Relaxed surfaces of SrGa2Mg2N4 (P4/m)

Miller indices refer to the conventional cell with roughly a = 8.3 Å, c = 3.4 Å. A slab's termination, or an adsorbate's site, needn't be the most stable one. Unless it was free, the lattice is the bulk crystal's, which may come from another functional.

A (120) slab (24 Ga, 24 Mg, 48 N and 12 Sr atoms), relaxed in r2SCAN:
108
Lattice="6.6611 0 0 0 18.6 0 0 0 26.56" pbc="T T F"
Sr 1.665 13.36 7.828
Mg 4.996 16.271 7.86
Mg 1.665 16.493 7.889
Mg 4.996 1.85 8.047
Mg 1.665 1.912 8.067
N 0.08 15.304 8.079
N 3.251 15.304 8.079
N 4.996 18.367 8.265
N 1.665 18.473 8.268
N 3.343 2.351 9.021
N 6.648 2.351 9.021
Ga 3.337 0.042 9.206
Ga 6.655 0.042 9.206
N 1.665 5.294 9.425
N 4.996 5.309 9.43
Ga 3.338 4.212 9.548
Ga 6.654 4.212 9.548
Ga 3.337 10.752 9.629
Ga 6.654 10.752 9.629
Sr 0.001 7.326 9.727
Sr 3.33 7.326 9.727
N 1.665 9.721 9.687
N 4.996 9.733 9.73
N 0.055 12.586 9.904
N 3.275 12.586 9.904
Ga 3.368 14.733 9.861
Ga 6.624 14.733 9.861
Mg 4.996 12.846 11.024
N 1.665 14.996 10.973
N 4.996 15.008 10.954
Mg 1.665 12.878 11.132
N 0.007 18.269 11.066
N 3.324 18.269 11.066
Mg 4.996 17.068 11.246
Sr 1.665 1.904 11.316
Sr 4.996 1.912 11.323
Mg 1.665 17.048 11.262
Mg 1.665 5.215 11.582
Mg 4.996 5.221 11.586
N 3.332 4.035 11.7
N 6.659 4.035 11.7
Mg 1.665 9.427 11.794
Mg 4.996 9.427 11.811
N 1.665 7.262 11.974
N 4.996 7.262 11.984
N 0.005 9.64 12.936
N 3.326 9.64 12.936
Ga 0.001 7.612 13.027
Ga 3.329 7.612 13.027
N 1.665 12.506 13.149
N 4.996 12.499 13.094
Ga 0.003 18.288 13.085
Ga 3.328 18.288 13.085
Sr 0 14.88 13.28
Sr 3.331 14.88 13.28
N 4.996 17.254 13.411
Ga 3.332 3.548 13.533
Ga 6.66 3.548 13.533
Ga 3.333 11.472 13.475
Ga 6.658 11.472 13.475
N 1.665 17.261 13.466
N 3.335 1.52 13.624
N 6.656 1.52 13.624
N 1.665 3.898 14.576
N 4.996 3.898 14.586
Mg 1.665 1.733 14.749
Mg 4.996 1.733 14.766
N 0.002 7.125 14.86
N 3.329 7.125 14.86
Mg 1.665 5.939 14.974
Mg 4.996 5.945 14.978
Sr 1.665 9.248 15.237
Sr 4.996 9.256 15.244
Mg 1.665 12.692 15.314
Mg 4.996 12.712 15.298
Mg 4.996 16.882 15.428
N 3.337 11.491 15.494
N 6.654 11.491 15.494
Mg 1.665 16.914 15.536
N 1.665 14.752 15.606
N 4.996 14.764 15.587
Ga 0.038 15.027 16.699
Ga 3.293 15.027 16.699
N 3.386 17.174 16.656
N 6.606 17.174 16.656
N 1.665 1.427 16.83
Sr 3.331 3.834 16.833
Sr 6.66 3.834 16.833
Ga 0.007 0.408 16.931
Ga 3.324 0.408 16.931
N 4.996 1.439 16.873
Ga 0.007 6.948 17.012
Ga 3.324 6.948 17.012
N 1.665 5.851 17.13
N 4.996 5.866 17.135
Ga 0.006 11.118 17.354
Ga 3.324 11.118 17.354
N 0.013 8.809 17.539
N 3.318 8.809 17.539
N 4.996 11.287 18.292
N 1.665 11.393 18.295
Mg 4.996 9.248 18.493
Mg 1.665 9.31 18.513
N 3.41 14.456 18.481
N 6.581 14.456 18.481
Mg 4.996 13.267 18.671
Mg 1.665 13.489 18.7
Sr 4.996 16.4 18.732

A (120) slab (12 Ga, 12 Mg, 24 N and 6 Sr atoms), relaxed in r2SCAN with the first 20 atoms held:
54
Lattice="3.3306 0 0 0 18.6 0 0 0 26.3811" pbc="T T F"
Mg 1.665 17.058 11.241
Sr 1.665 1.86 11.42
Mg 1.665 5.262 11.599
Mg 1.665 9.479 11.738
N 0 4.078 11.783
N 1.665 7.295 11.911
N 0 9.663 12.922
Ga 0 7.636 12.95
N 1.665 12.529 13.135
Ga 0 18.27 13.084
Sr 0 14.88 13.28
N 1.665 17.232 13.425
Ga 0 11.49 13.476
N 0 1.497 13.638
Ga 0 3.524 13.61
N 1.665 3.865 14.649
Mg 1.665 1.681 14.822
N 0 7.082 14.777
Mg 1.665 5.898 14.961
Sr 1.665 9.3 15.14
Sr 1.665 13.274 7.783
Mg 1.665 16.453 7.799
N 0 15.209 7.929
Mg 1.665 1.913 8.073
N 1.665 18.426 8.235
N 0 2.289 9.075
Ga 0 0.124 9.203
N 1.665 5.23 9.445
N 1.665 9.786 9.645
Ga 0 10.736 9.551
Ga 0 4.152 9.666
Sr 0 7.25 9.711
N 0 12.626 9.73
Ga 0 14.825 9.817
N 1.665 15.02 10.81
N 0 18.234 11.031
Mg 1.665 12.862 11.076
Mg 1.665 12.769 15.311
N 1.665 14.812 15.406
Mg 1.665 16.894 15.448
N 0 11.543 15.461
Ga 0 15.087 16.587
N 0 17.098 16.551
N 1.665 1.316 16.877
Sr 0 3.759 16.908
Ga 0 0.281 17.015
N 1.665 5.732 17.11
Ga 0 6.841 17.059
Ga 0 11.702 17.409
N 0 8.645 17.475
N 0 13.796 17.933
Mg 1.665 9.329 18.335
N 1.665 11.326 18.326
Mg 1.665 13.316 18.802

A (110) slab (16 Ga, 16 Mg, 32 N and 8 Sr atoms), relaxed in r2SCAN:
72
Lattice="6.6611 0 0 0 11.7637 0 0 0 27.1637" pbc="T T F"
Sr 1.686 0.296 7.933
Sr 6.647 6.145 8.111
N 1.596 8.161 8.626
N 5.048 8.15 8.682
N 3.263 2.023 8.788
N 0.088 2.073 8.761
Ga 3.33 9.019 8.833
Ga 6.645 9.172 8.873
Mg 4.988 2.995 8.968
Mg 1.696 3.174 9.116
N 3.277 10.693 9.665
N 0.056 10.802 9.694
N 5.041 4.929 9.869
N 1.615 5.027 9.895
Ga 3.372 0.925 10.309
Ga 6.626 0.963 10.295
Mg 1.701 7.097 10.442
Mg 4.951 7.074 10.451
Mg 4.991 10.574 10.805
Ga 3.338 4.952 10.908
Mg 1.672 10.575 10.915
Ga 6.651 4.935 11.009
N 1.674 0.867 11.441
N 4.998 0.879 11.429
N 3.327 6.896 11.608
N 6.654 6.909 11.572
Mg 1.674 2.688 12.375
Mg 4.987 2.715 12.358
N 3.322 3.902 12.53
N 0.008 3.872 12.575
N 5 9.575 12.639
Ga 3.335 8.492 12.671
Ga 6.653 8.476 12.675
N 1.657 9.555 12.687
Sr 3.331 0.007 13.601
Sr 1.665 5.88 13.565
Sr 4.995 5.884 13.598
Sr 0 11.757 13.563
N 1.669 2.189 14.525
N 4.988 2.209 14.477
Ga 0.004 3.271 14.493
Ga 3.323 3.287 14.489
N 3.338 7.891 14.589
N 6.653 7.862 14.633
Mg 1.656 9.048 14.806
Mg 5.004 9.076 14.788
N 3.324 4.855 15.591
N 6.658 4.868 15.556
N 1.667 10.884 15.735
N 5.005 10.897 15.723
Mg 5.003 1.189 16.248
Ga 3.321 6.829 16.154
Ga 0.007 6.812 16.256
Mg 1.66 1.189 16.359
Mg 1.621 4.689 16.713
Mg 5.031 4.666 16.721
Ga 0.042 10.839 16.855
Ga 3.295 10.8 16.869
N 4.946 6.737 17.269
N 1.711 6.834 17.295
N 3.386 0.962 17.47
N 6.607 1.071 17.498
Mg 5.026 8.59 18.048
Mg 1.657 8.769 18.195
Ga 3.314 2.591 18.29
Ga 6.66 2.745 18.331
N 3.419 9.691 18.403
N 6.593 9.74 18.375
N 1.718 3.613 18.481
N 4.926 3.603 18.538
Sr 3.316 5.619 19.053
Sr 5.017 11.468 19.231

A (130) slab (16 Ga, 16 Mg, 32 N and 8 Sr atoms), relaxed in r2SCAN with the first 36 atoms held:
72
Lattice="3.3306 0 0 0 26.3044 0 0 0 24.8161" pbc="T T F"
Mg 1.665 2.326 10.33
Ga 0 11.22 10.42
Ga 0 15.11 10.395
N 0 13.106 10.71
N 1.665 0.189 10.811
Mg 1.665 24.436 10.789
N 1.665 10.24 10.904
N 0 18.796 11.047
Sr 0 7.891 11.093
Sr 1.665 21.044 11.093
N 0 23.291 11.139
N 1.665 5.543 11.282
N 1.665 15.594 11.375
Mg 1.665 17.651 11.397
N 0 2.676 11.476
Ga 0 0.673 11.791
Ga 0 4.563 11.766
Mg 1.665 13.456 11.855
Mg 1.665 10.218 12.961
Ga 0 23.001 13.025
Ga 0 19.111 13.05
N 0 20.998 13.34
Mg 1.665 6.023 13.419
N 1.665 8.08 13.441
N 1.665 18.131 13.534
N 0 0.383 13.678
Sr 1.665 2.63 13.723
Sr 0 15.783 13.723
N 0 4.878 13.769
N 1.665 13.434 13.912
N 1.665 23.485 14.005
Mg 1.665 25.542 14.027
N 0 10.568 14.106
Ga 0 8.564 14.421
Ga 0 12.454 14.396
Mg 1.665 21.347 14.486
Ga 0 7.017 7.829
Mg 1.665 20.569 7.819
Ga 0 3.279 7.934
N 1.665 2.332 8.216
N 0 5.128 8.161
Mg 1.665 16.437 8.173
N 1.665 18.54 8.276
N 1.665 7.703 8.433
N 0 11.066 8.43
Sr 1.665 13.104 8.484
N 0 15.356 8.488
Mg 1.665 9.927 8.565
Sr 0 26.15 8.597
N 0 21.169 8.716
N 1.665 24.143 8.662
Ga 0 23.073 8.974
Mg 1.665 5.448 9.244
Ga 0 18.891 9.158
Mg 1.665 18.226 15.572
Ga 0 4.783 15.658
Ga 0 0.601 15.842
N 0 2.504 16.1
Sr 0 23.828 16.219
N 1.665 25.835 16.154
N 0 8.318 16.328
Sr 1.665 10.57 16.332
Mg 1.665 13.747 16.251
N 0 12.608 16.386
N 1.665 15.971 16.383
N 1.665 5.134 16.54
Mg 1.665 7.237 16.643
N 1.665 21.342 16.6
N 0 18.546 16.655
Ga 0 20.395 16.882
Mg 1.665 3.105 16.997
Ga 0 16.657 16.987

A (100) slab (8 Ga, 8 Mg, 16 N and 4 Sr atoms), relaxed in r2SCAN with the first 16 atoms held:
36
Lattice="3.3306 0 0 0 8.3182 0 0 0 31.8808" pbc="T T F"
Ga 0 2.945 12.159
Mg 1.665 5.52 12.814
N 1.665 2.168 12.928
Sr 0 0 13.85
N 1.665 6.15 14.772
Mg 1.665 2.798 14.887
Ga 0 5.373 15.541
N 0 3.492 15.863
N 1.665 0.922 16.018
Mg 1.665 7.282 16.648
Ga 0 1.691 16.795
N 0 6.306 17.342
Sr 1.665 4.159 18.009
N 0 2.013 18.676
Ga 0 6.627 19.223
Mg 1.665 1.037 19.37
N 1.665 0.668 8.066
Mg 1.665 7 8.335
Ga 0 1.22 8.634
N 0 6.061 9.008
Sr 1.665 4.164 9.749
N 0 2.104 10.326
Ga 0 6.611 10.857
Mg 1.665 1.041 11.009
N 1.665 7.395 11.657
N 0 4.821 11.855
N 1.665 7.397 19.967
N 0 4.828 20.174
Ga 0 2.946 20.555
Mg 1.665 5.534 21.169
N 1.665 2.088 21.307
Sr 0 8.317 21.994
N 1.665 6.6 23.057
Mg 1.665 3.07 23.183
Ga 0 5.66 23.606
N 0 3.869 23.653
